Relaxed structures from a DFT study of C on Ge's site next to interstitial H in Ge (Fd-3m); at the measured lattice

They can include metastable forms, forms that only their symmetry keeps from distorting, and reference structures, such as a clean host or a free molecule. Many lattices were held, and may come from another functional. Learned potentials proposed many of the starting structures, and made any amorphous part.

A supercell with the defect (1 C, 63 Ge and 1 H atoms, charge -1), relaxed in r2SCAN:
65
Lattice="-11.3141 0.0001 0 -0.0001 11.3155 0 0 0 -11.3156" pbc="T T T"
Ge -2.001 9.315 -10.838
Ge -10.801 0.513 -10.749
Ge -4.967 0.703 -10.623
Ge -7.785 3.53 -10.589
Ge -2.078 3.509 -10.575
Ge -10.612 6.348 -10.623
Ge -4.975 6.34 -10.608
Ge -7.806 9.238 -10.575
Ge -0.669 7.868 -9.29
Ge -3.447 10.646 -9.29
Ge -6.346 2.13 -9.179
Ge -0.592 2.101 -9.226
Ge -3.521 4.949 -9.208
Ge -9.184 4.969 -9.179
Ge -6.366 7.794 -9.208
Ge -9.214 10.724 -9.226
Ge -7.777 0.729 -7.76
Ge -2.083 0.744 -7.815
Ge -10.586 3.538 -7.76
Ge -4.923 3.54 -7.769
Ge -7.775 6.392 -7.769
Ge -2.102 6.412 -7.84
Ge -10.57 9.232 -7.815
Ge -4.903 9.213 -7.84
Ge -3.521 2.103 -6.363
Ge -6.37 4.944 -6.372
Ge -0.714 4.948 -6.386
Ge -9.212 7.794 -6.363
Ge -3.538 7.777 -6.395
Ge -6.367 10.601 -6.386
Ge -0.712 10.604 -6.391
Ge -9.17 2.144 -6.329
Ge -10.612 0.703 -4.961
Ge -4.978 0.708 -4.966
Ge -10.606 6.337 -4.966
Ge -4.957 6.358 -4.968
Ge -2.133 9.182 -4.972
Ge -2.115 3.496 -4.917
Ge -7.762 3.553 -4.904
Ge -7.819 9.2 -4.917
Ge -0.71 7.744 -3.568
Ge -3.571 10.606 -3.568
Ge -0.698 2.046 -3.469
Ge -6.369 2.1 -3.507
Ge -9.215 4.946 -3.507
Ge -3.553 4.925 -3.543
Ge -6.389 7.762 -3.542
Ge -9.269 10.618 -3.469
Ge -2.049 0.478 -2.051
Ge -7.824 0.729 -2.078
Ge -10.586 3.49 -2.078
Ge -4.912 3.483 -2.098
Ge -7.832 6.403 -2.098
Ge -2.152 6.351 -2.134
Ge -4.964 9.163 -2.134
Ge -10.837 9.266 -2.051
H -1.927 9.388 -1.96
C -1.286 10.029 -1.328
Ge -3.446 2.044 -0.678
Ge -6.382 4.933 -0.706
Ge -0.72 4.935 -0.728
Ge -3.559 7.756 -0.676
Ge -9.271 7.869 -0.678
Ge -6.38 10.595 -0.728
Ge -9.244 2.07 -0.582

A supercell with the defect (1 C, 63 Ge and 1 H atoms, charge -1), relaxed in HSE06:
65
Lattice="-11.3141 0.0001 0 -0.0001 11.3155 0 0 0 -11.3156" pbc="T T T"
Ge -10.815 0.499 -10.751
Ge -1.989 9.326 -10.844
Ge -4.963 0.706 -10.617
Ge -7.787 3.528 -10.6
Ge -2.08 3.51 -10.576
Ge -4.971 6.344 -10.611
Ge -10.609 6.352 -10.617
Ge -7.805 9.235 -10.576
Ge -0.67 7.873 -9.289
Ge -3.442 10.646 -9.289
Ge -6.352 2.132 -9.184
Ge -0.595 2.099 -9.228
Ge -3.525 4.948 -9.208
Ge -9.183 4.963 -9.184
Ge -6.367 7.79 -9.208
Ge -9.215 10.72 -9.228
Ge -7.777 0.724 -7.765
Ge -2.084 0.744 -7.81
Ge -10.591 3.538 -7.765
Ge -4.931 3.54 -7.771
Ge -7.775 6.384 -7.771
Ge -2.106 6.413 -7.842
Ge -10.57 9.231 -7.81
Ge -4.902 9.209 -7.842
Ge -3.527 2.105 -6.365
Ge -6.369 4.946 -6.366
Ge -0.716 4.95 -6.386
Ge -9.209 7.788 -6.365
Ge -3.536 7.779 -6.393
Ge -6.365 10.6 -6.386
Ge -0.709 10.607 -6.386
Ge -9.174 2.141 -6.336
Ge -10.61 0.704 -4.956
Ge -4.978 0.706 -4.964
Ge -10.608 6.337 -4.964
Ge -4.954 6.361 -4.961
Ge -2.132 9.184 -4.969
Ge -7.767 3.547 -4.909
Ge -2.117 3.495 -4.919
Ge -7.82 9.198 -4.919
Ge -0.709 7.748 -3.565
Ge -3.567 10.607 -3.565
Ge -0.701 2.047 -3.468
Ge -6.373 2.099 -3.51
Ge -9.216 4.942 -3.51
Ge -3.546 4.93 -3.54
Ge -6.385 7.769 -3.54
Ge -9.267 10.615 -3.468
Ge -7.825 0.725 -2.075
Ge -10.589 3.49 -2.075
Ge -4.911 3.482 -2.105
Ge -7.832 6.404 -2.105
Ge -2.147 6.355 -2.128
Ge -4.96 9.168 -2.128
Ge -2.044 0.473 -2.047
Ge -10.841 9.271 -2.047
H -1.929 9.387 -1.966
C -1.287 10.028 -1.332
Ge -3.446 2.043 -0.681
Ge -6.378 4.936 -0.713
Ge -0.716 4.94 -0.722
Ge -3.552 7.763 -0.674
Ge -9.271 7.869 -0.681
Ge -6.375 10.599 -0.722
Ge -9.253 2.062 -0.581

A supercell with the defect (1 C, 63 Ge and 1 H atoms, charge -1), relaxed in PBEsol:
65
Lattice="-11.3141 0.0001 0 -0.0001 11.3155 0 0 0 -11.3156" pbc="T T T"
Ge -10.846 0.469 -10.754
Ge -1.96 9.355 -10.836
Ge -4.967 0.704 -10.629
Ge -7.795 3.52 -10.601
Ge -2.077 3.52 -10.568
Ge -10.61 6.348 -10.629
Ge -4.975 6.34 -10.613
Ge -7.795 9.238 -10.568
Ge -0.658 7.876 -9.294
Ge -3.439 10.658 -9.294
Ge -6.353 2.126 -9.189
Ge -0.595 2.097 -9.232
Ge -9.188 4.962 -9.189
Ge -3.527 4.955 -9.202
Ge -6.36 7.788 -9.202
Ge -9.218 10.721 -9.233
Ge -7.783 0.73 -7.764
Ge -2.088 0.752 -7.807
Ge -10.584 3.532 -7.764
Ge -4.932 3.536 -7.774
Ge -7.779 6.383 -7.774
Ge -2.104 6.424 -7.844
Ge -10.563 9.227 -7.807
Ge -4.891 9.211 -7.844
Ge -3.531 2.107 -6.359
Ge -6.375 4.94 -6.373
Ge -0.718 4.949 -6.397
Ge -9.208 7.784 -6.359
Ge -3.53 7.785 -6.384
Ge -6.366 10.597 -6.397
Ge -0.711 10.605 -6.393
Ge -9.17 2.145 -6.324
Ge -10.614 0.701 -4.961
Ge -4.986 0.705 -4.965
Ge -10.609 6.329 -4.965
Ge -4.958 6.357 -4.972
Ge -2.126 9.19 -4.958
Ge -2.12 3.502 -4.918
Ge -7.763 3.552 -4.895
Ge -7.813 9.196 -4.919
Ge -0.704 7.746 -3.56
Ge -3.57 10.612 -3.56
Ge -0.706 2.048 -3.474
Ge -6.372 2.096 -3.502
Ge -9.219 4.943 -3.502
Ge -3.552 4.934 -3.54
Ge -6.38 7.763 -3.54
Ge -9.266 10.61 -3.474
Ge -7.834 0.723 -2.075
Ge -10.591 3.481 -2.075
Ge -4.908 3.48 -2.102
Ge -7.835 6.407 -2.102
Ge -2.155 6.362 -2.125
Ge -4.953 9.16 -2.125
Ge -2.045 0.481 -2.044
Ge -10.833 9.27 -2.044
H -1.936 9.379 -1.981
C -1.282 10.033 -1.343
Ge -3.439 2.052 -0.674
Ge -6.383 4.931 -0.717
Ge -0.72 4.938 -0.733
Ge -3.542 7.773 -0.653
Ge -9.262 7.876 -0.674
Ge -6.376 10.595 -0.733
Ge -9.271 2.044 -0.572

A supercell with the defect (1 C, 63 Ge and 1 H atoms, charge -1), relaxed in RPBE:
65
Lattice="-11.3141 0.0001 0 -0.0001 11.3155 0 0 0 -11.3156" pbc="T T T"
Ge -10.874 0.441 -10.779
Ge -1.956 9.359 -10.827
Ge -4.967 0.705 -10.627
Ge -7.796 3.518 -10.599
Ge -2.074 3.518 -10.567
Ge -10.61 6.348 -10.627
Ge -4.982 6.333 -10.615
Ge -7.797 9.242 -10.567
Ge -0.654 7.877 -9.288
Ge -3.438 10.662 -9.288
Ge -6.349 2.13 -9.186
Ge -0.585 2.088 -9.243
Ge -9.185 4.965 -9.186
Ge -3.527 4.953 -9.205
Ge -6.362 7.788 -9.205
Ge -9.227 10.731 -9.243
Ge -7.786 0.731 -7.77
Ge -2.083 0.759 -7.806
Ge -10.584 3.529 -7.769
Ge -4.928 3.538 -7.771
Ge -7.777 6.387 -7.771
Ge -2.104 6.426 -7.85
Ge -10.555 9.233 -7.806
Ge -4.889 9.211 -7.85
Ge -3.53 2.108 -6.355
Ge -6.374 4.941 -6.37
Ge -0.725 4.943 -6.404
Ge -9.207 7.786 -6.355
Ge -3.531 7.784 -6.386
Ge -6.372 10.59 -6.404
Ge -0.711 10.604 -6.393
Ge -9.169 2.145 -6.324
Ge -10.613 0.701 -4.961
Ge -4.994 0.703 -4.973
Ge -10.612 6.322 -4.973
Ge -4.956 6.359 -4.97
Ge -2.126 9.189 -4.961
Ge -2.117 3.503 -4.914
Ge -7.762 3.553 -4.894
Ge -7.811 9.198 -4.914
Ge -0.7 7.742 -3.566
Ge -3.573 10.616 -3.566
Ge -6.373 2.093 -3.501
Ge -0.701 2.051 -3.471
Ge -9.222 4.941 -3.501
Ge -3.55 4.938 -3.537
Ge -6.377 7.765 -3.537
Ge -9.264 10.614 -3.472
Ge -7.836 0.728 -2.068
Ge -10.586 3.479 -2.068
Ge -4.905 3.477 -2.103
Ge -7.838 6.41 -2.104
Ge -2.155 6.368 -2.123
Ge -4.947 9.161 -2.123
Ge -2.044 0.489 -2.048
Ge -10.825 9.271 -2.048
H -1.936 9.38 -1.975
C -1.286 10.029 -1.346
Ge -3.438 2.052 -0.673
Ge -6.389 4.926 -0.724
Ge -0.721 4.939 -0.733
Ge -9.263 7.876 -0.673
Ge -6.375 10.594 -0.733
Ge -9.281 2.033 -0.555
Ge -3.541 7.774 -0.64
